Relaxed structures: P4/nmm PaAs2(001) on Fm-3m PaAs(100)

5 cells of PaAs2(001) on 5 of PaAs(100), with [1-20] along [01-3]; the film is strained by +2.0% and +2.0% in the plane and −1.4% along its normal. The learned potential PET-MAD placed the film on the substrate, for up to three pairs of terminations. DFT then relaxed up to 6 Å on each side of the interface, with the rest of the substrate held and the rest of the film rigid, and the same atoms of each slab alone.

The interface (60 As and 40 Pa atoms), relaxed in r2SCAN+rVV10:
100
Lattice="4.0782 8.1564 0 -8.1564 4.0782 0 0 0 38.4" pbc="T T F"
As -4.073 4.049 6.666
As 0.005 4.049 6.666
As -4.073 8.127 6.666
As 0.005 8.127 6.666
As -4.073 12.205 6.666
Pa -2.029 2.017 7.036
Pa -6.107 6.095 7.036
Pa -2.029 6.095 7.036
Pa 2.049 6.095 7.036
Pa -2.029 10.173 7.036
Pa -8.145 4.078 9.666
Pa -4.067 4.078 9.666
Pa 0.011 4.078 9.666
Pa -4.067 8.156 9.666
Pa 0.011 8.156 9.666
As -2.033 2.04 9.775
As -6.111 6.118 9.775
As -2.033 6.118 9.775
As 2.045 6.118 9.775
As -2.033 10.197 9.775
As -0.016 0.017 12.538
Pa -2.065 2.054 12.6
As -4.096 4.101 12.564
As -0.018 4.087 12.593
Pa -6.134 6.144 12.577
Pa 2.025 6.124 12.618
As -4.089 8.178 12.588
As -0.006 8.175 12.609
Pa -2.047 10.213 12.595
Pa -2.047 6.137 12.657
Pa -0.057 0.06 15.409
Pa -4.09 4.13 15.438
As -6.221 6.173 15.444
As -2.125 2.002 15.505
Pa -0.076 4.184 15.499
As 2.092 6.127 15.542
Pa -0.106 8.112 15.538
Pa -4.075 8.186 15.493
As -2.059 10.327 15.482
As -2.138 6.14 15.616
As 0.422 5.912 18.04
As -2.762 3.509 18.137
As -5.145 6.761 18.139
As -1.921 9.047 18.053
As -0.261 0.225 18.228
Pa -2.372 6.308 18.808
Pa -4.817 9.585 18.794
Pa -5.596 3.827 18.875
Pa 0.928 8.773 18.885
Pa 0.124 3.072 19
As 1.805 4.35 21.037
As -3.986 5.112 21.041
As -6.748 5.448 21.046
As 2.149 7.116 21.029
As -0.748 7.537 21.022
As -3.558 7.98 21.019
As -0.345 10.359 21.033
As -3.178 10.732 21.021
As -1.54 1.809 21.056
As -1.162 4.75 21.051
Pa -0.306 0.2 23.262
Pa -2.753 3.462 23.262
Pa 0.51 5.909 23.262
Pa -5.2 6.725 23.262
Pa -1.937 9.172 23.262
As 0.105 3.057 23.914
As -5.605 3.873 23.914
As -2.342 6.32 23.914
As 0.92 8.767 23.914
As -4.789 9.582 23.914
As -0.3 0.205 26.172
As -2.747 3.467 26.172
As 0.515 5.914 26.172
As -5.194 6.73 26.172
As -1.932 9.177 26.172
Pa 0.108 3.059 26.824
Pa -5.601 3.874 26.824
Pa -2.339 6.321 26.824
Pa 0.924 8.768 26.824
Pa -4.786 9.584 26.824
As -1.53 1.83 29.058
As -4.387 2.23 29.06
As 1.732 4.277 29.058
As -1.124 4.677 29.06
As -3.977 5.093 29.058
As -6.834 5.492 29.06
As 2.138 7.124 29.06
As -0.715 7.54 29.058
As -3.571 7.939 29.06
As -3.161 10.802 29.058
Pa -0.308 0.202 31.244
Pa -2.755 3.465 31.244
Pa 0.507 5.912 31.244
Pa -5.202 6.727 31.244
Pa -1.94 9.174 31.244
As 0.1 3.058 31.972
As -5.61 3.874 31.972
As -2.347 6.321 31.972
As 0.915 8.768 31.972
As -4.794 9.584 31.972

The strained slab of P4/nmm PaAs2(001) alone (40 As and 20 Pa atoms), relaxed in r2SCAN+rVV10:
60
Lattice="4.0782 8.1564 0 -8.1564 4.0782 0 0 0 26.88" pbc="T T F"
As -0.406 0.263 6.491
As -2.854 3.525 6.49
As 0.409 5.971 6.49
As -5.301 6.789 6.49
As -2.037 9.236 6.489
Pa 0.001 3.119 7.263
Pa -5.708 3.935 7.26
Pa -2.446 6.381 7.256
Pa 0.816 8.827 7.259
Pa -4.892 9.644 7.259
As -1.631 1.895 9.425
As -4.487 2.3 9.423
As 1.635 4.347 9.425
As -1.227 4.753 9.423
As -4.072 5.162 9.424
As -6.931 5.566 9.424
As 2.039 7.195 9.424
As -0.816 7.607 9.423
As -3.666 8.012 9.423
As -3.256 10.867 9.424
Pa -0.406 0.264 11.659
Pa -2.853 3.526 11.659
Pa 0.409 5.973 11.659
Pa -5.3 6.789 11.659
Pa -2.037 9.236 11.659
As 0.005 3.121 12.311
As -5.705 3.937 12.311
As -2.442 6.384 12.311
As 0.82 8.831 12.311
As -4.889 9.646 12.311
As -0.401 0.269 14.569
As -2.848 3.531 14.569
As 0.415 5.978 14.569
As -5.295 6.794 14.569
As -2.032 9.241 14.569
Pa 0.008 3.122 15.221
Pa -5.702 3.938 15.221
Pa -2.439 6.385 15.221
Pa 0.824 8.832 15.221
Pa -4.886 9.648 15.221
As -1.63 1.894 17.455
As -4.487 2.294 17.457
As 1.632 4.341 17.455
As -1.225 4.741 17.457
As -4.077 5.157 17.455
As -6.934 5.556 17.457
As 2.038 7.188 17.457
As -0.815 7.604 17.455
As -3.671 8.003 17.457
As -3.262 10.866 17.455
Pa -0.409 0.266 19.641
Pa -2.856 3.529 19.641
Pa 0.407 5.975 19.641
Pa -5.303 6.791 19.641
Pa -2.04 9.238 19.641
As -0.001 3.122 20.369
As -5.71 3.938 20.369
As -2.448 6.385 20.369
As 0.815 8.832 20.369
As -4.894 9.648 20.369
